Relaxed structures: P-3m1 MgCl2(0001) on Fm-3m SrO(100)

6 cells of MgCl2(0001) on 5 of SrO(100), with [11-20] along [011]; the film is strained by +0.7% and −3.1% in the plane and +1.5% along its normal. The learned potential PET-MAD placed the film on the substrate, for up to three pairs of terminations. DFT then relaxed up to 6 Å on each side of the interface, with the rest of the substrate held and the rest of the film rigid, and the same atoms of each slab alone.

The interface (48 Cl, 24 Mg, 35 O and 35 Sr atoms), relaxed in r2SCAN+rVV10:
142
Lattice="3.6408 0 0 0 18.2039 0 0 0 53.76" pbc="T T F"
Sr 3.64 0 7.35
O 1.819 1.816 7.421
Sr 3.64 3.641 7.35
O 1.819 5.457 7.421
Sr 3.64 7.282 7.35
O 1.819 9.098 7.421
Sr 3.64 10.922 7.35
O 1.819 12.738 7.421
Sr 3.64 14.563 7.35
O 1.819 16.379 7.421
O 3.639 0.001 9.902
Sr 1.821 1.822 9.9
O 3.639 3.642 9.902
Sr 1.821 5.463 9.9
O 3.639 7.283 9.902
Sr 1.821 9.104 9.9
O 3.639 10.924 9.902
Sr 1.821 12.744 9.9
O 3.639 14.565 9.902
Sr 1.821 16.385 9.9
Sr 0 0 12.482
O 1.82 1.82 12.482
Sr 0 3.641 12.482
O 1.82 5.461 12.482
Sr 0 7.282 12.482
O 1.82 9.102 12.482
Sr 0 10.922 12.482
O 1.82 12.743 12.482
Sr 0 14.563 12.482
O 1.82 16.384 12.482
O 0 0 15.056
Sr 1.82 1.82 15.056
O 0 3.641 15.056
Sr 1.82 5.461 15.056
O 0 7.282 15.056
Sr 1.82 9.102 15.056
O 0 10.922 15.056
Sr 1.82 12.743 15.056
O 0 14.563 15.056
Sr 1.82 16.384 15.056
Sr 0 0 17.631
O 1.82 1.82 17.631
Sr 0 3.641 17.631
O 1.82 5.461 17.631
Sr 0 7.282 17.631
O 1.82 9.102 17.631
Sr 0 10.922 17.631
O 1.82 12.743 17.631
Sr 0 14.563 17.631
O 1.82 16.384 17.631
O 0.002 0 20.226
Sr 1.823 1.82 20.202
O 0.002 3.641 20.215
Sr 1.823 5.462 20.202
O 0.002 7.282 20.224
Sr 1.822 9.102 20.206
O 0.002 10.921 20.226
Sr 1.823 12.743 20.206
O 0.002 14.565 20.227
Sr 1.822 16.384 20.207
O 1.828 1.824 22.683
Sr 0.005 3.642 22.735
O 1.828 5.459 22.682
Sr 0.002 7.279 22.749
O 1.814 9.098 22.689
Sr 0.004 10.92 22.75
O 1.835 12.742 22.684
O 1.815 16.387 22.69
Sr 0.003 0.003 22.751
Sr 0.003 14.565 22.752
Cl 1.171 0.618 26.015
Cl 3.004 3.68 25.983
Cl 1.173 6.745 25.977
Cl 3.011 9.789 26.017
Cl 1.166 12.792 26.068
Cl 3.011 15.796 26.053
Mg 1.178 2.671 27.374
Mg 3.001 5.728 27.363
Mg 1.181 8.768 27.388
Mg 3.001 17.836 27.426
Mg 2.999 11.796 27.456
Mg 1.18 14.81 27.46
Cl 1.183 4.719 28.743
Cl 2.997 1.691 28.771
Cl 2.997 7.748 28.763
Cl 1.184 10.769 28.821
Cl 1.185 16.858 28.822
Cl 2.995 13.82 28.852
Cl 1.183 0.722 31.9
Cl 3.003 3.756 31.9
Cl 1.183 6.79 31.9
Cl 3.003 9.824 31.9
Cl 1.183 12.858 31.9
Cl 3.003 15.892 31.9
Mg 1.183 2.753 33.285
Mg 3.003 5.787 33.285
Mg 1.183 8.821 33.285
Mg 3.003 11.855 33.285
Mg 1.183 14.889 33.285
Mg 3.003 17.923 33.285
Cl 3.003 1.749 34.669
Cl 1.183 4.783 34.669
Cl 3.003 7.817 34.669
Cl 1.183 10.851 34.669
Cl 3.003 13.885 34.669
Cl 1.183 16.919 34.669
Cl 1.183 0.722 37.834
Cl 3.003 3.756 37.834
Cl 1.183 6.79 37.834
Cl 3.003 9.824 37.834
Cl 1.183 12.858 37.834
Cl 3.003 15.892 37.834
Mg 1.183 2.753 39.219
Mg 3.003 5.787 39.219
Mg 1.183 8.821 39.219
Mg 3.003 11.855 39.219
Mg 1.183 14.889 39.219
Mg 3.003 17.923 39.219
Cl 3.003 1.749 40.603
Cl 1.183 4.783 40.603
Cl 3.003 7.817 40.603
Cl 1.183 10.851 40.603
Cl 3.003 13.885 40.603
Cl 1.183 16.919 40.603
Cl 1.179 0.779 43.687
Cl 2.999 3.813 43.687
Cl 1.179 6.847 43.687
Cl 2.999 9.881 43.687
Cl 1.179 12.915 43.687
Cl 2.999 15.949 43.687
Mg 1.178 2.813 45.067
Mg 2.998 5.847 45.067
Mg 1.178 8.881 45.067
Mg 2.998 11.915 45.067
Mg 1.178 14.949 45.067
Mg 2.998 17.983 45.067
Cl 2.999 1.811 46.456
Cl 1.179 4.845 46.456
Cl 2.999 7.879 46.456
Cl 1.179 10.913 46.456
Cl 2.999 13.947 46.456
Cl 1.179 16.981 46.456

The strained slab of P-3m1 MgCl2(0001) alone (48 Cl and 24 Mg atoms), relaxed in r2SCAN+rVV10:
72
Lattice="3.6408 0 0 0 18.2039 0 0 0 33.6" pbc="T T F"
Cl 1.192 0.636 6.59
Cl 3.012 3.671 6.589
Cl 1.192 6.704 6.589
Cl 3.013 9.739 6.59
Cl 1.192 12.773 6.589
Cl 3.013 15.806 6.589
Mg 1.19 2.67 7.981
Mg 3.011 5.705 7.981
Mg 1.191 8.738 7.982
Mg 3.011 11.773 7.982
Mg 1.191 14.807 7.982
Mg 3.011 17.84 7.982
Cl 3.012 1.668 9.362
Cl 1.192 4.703 9.362
Cl 3.013 7.737 9.363
Cl 1.192 10.771 9.363
Cl 3.013 13.806 9.364
Cl 1.192 16.839 9.364
Cl 1.196 0.723 12.455
Cl 3.016 3.757 12.455
Cl 1.196 6.791 12.455
Cl 3.016 9.825 12.455
Cl 1.196 12.859 12.455
Cl 3.016 15.893 12.455
Mg 1.196 2.754 13.84
Mg 3.016 5.788 13.84
Mg 1.196 8.822 13.84
Mg 3.016 11.856 13.84
Mg 1.196 14.89 13.84
Mg 3.016 17.924 13.84
Cl 3.016 1.75 15.224
Cl 1.195 4.784 15.224
Cl 3.016 7.818 15.224
Cl 1.195 10.852 15.224
Cl 3.016 13.886 15.224
Cl 1.195 16.92 15.224
Cl 1.196 0.723 18.389
Cl 3.016 3.757 18.389
Cl 1.196 6.791 18.389
Cl 3.016 9.825 18.389
Cl 1.196 12.859 18.389
Cl 3.016 15.893 18.389
Mg 1.196 2.754 19.773
Mg 3.016 5.788 19.773
Mg 1.196 8.822 19.773
Mg 3.016 11.856 19.773
Mg 1.196 14.89 19.773
Mg 3.016 17.924 19.773
Cl 3.016 1.75 21.157
Cl 1.195 4.784 21.157
Cl 3.016 7.818 21.157
Cl 1.195 10.852 21.157
Cl 3.016 13.886 21.157
Cl 1.195 16.92 21.157
Cl 1.192 0.78 24.242
Cl 3.012 3.814 24.242
Cl 1.192 6.848 24.242
Cl 3.012 9.882 24.242
Cl 1.192 12.915 24.242
Cl 3.012 15.95 24.242
Mg 1.19 2.814 25.622
Mg 3.011 5.848 25.622
Mg 1.19 8.882 25.622
Mg 3.011 11.916 25.622
Mg 1.19 14.95 25.622
Mg 3.011 17.984 25.622
Cl 3.012 1.812 27.011
Cl 1.191 4.846 27.011
Cl 3.012 7.88 27.011
Cl 1.191 10.914 27.011
Cl 3.012 13.948 27.011
Cl 1.191 16.982 27.011
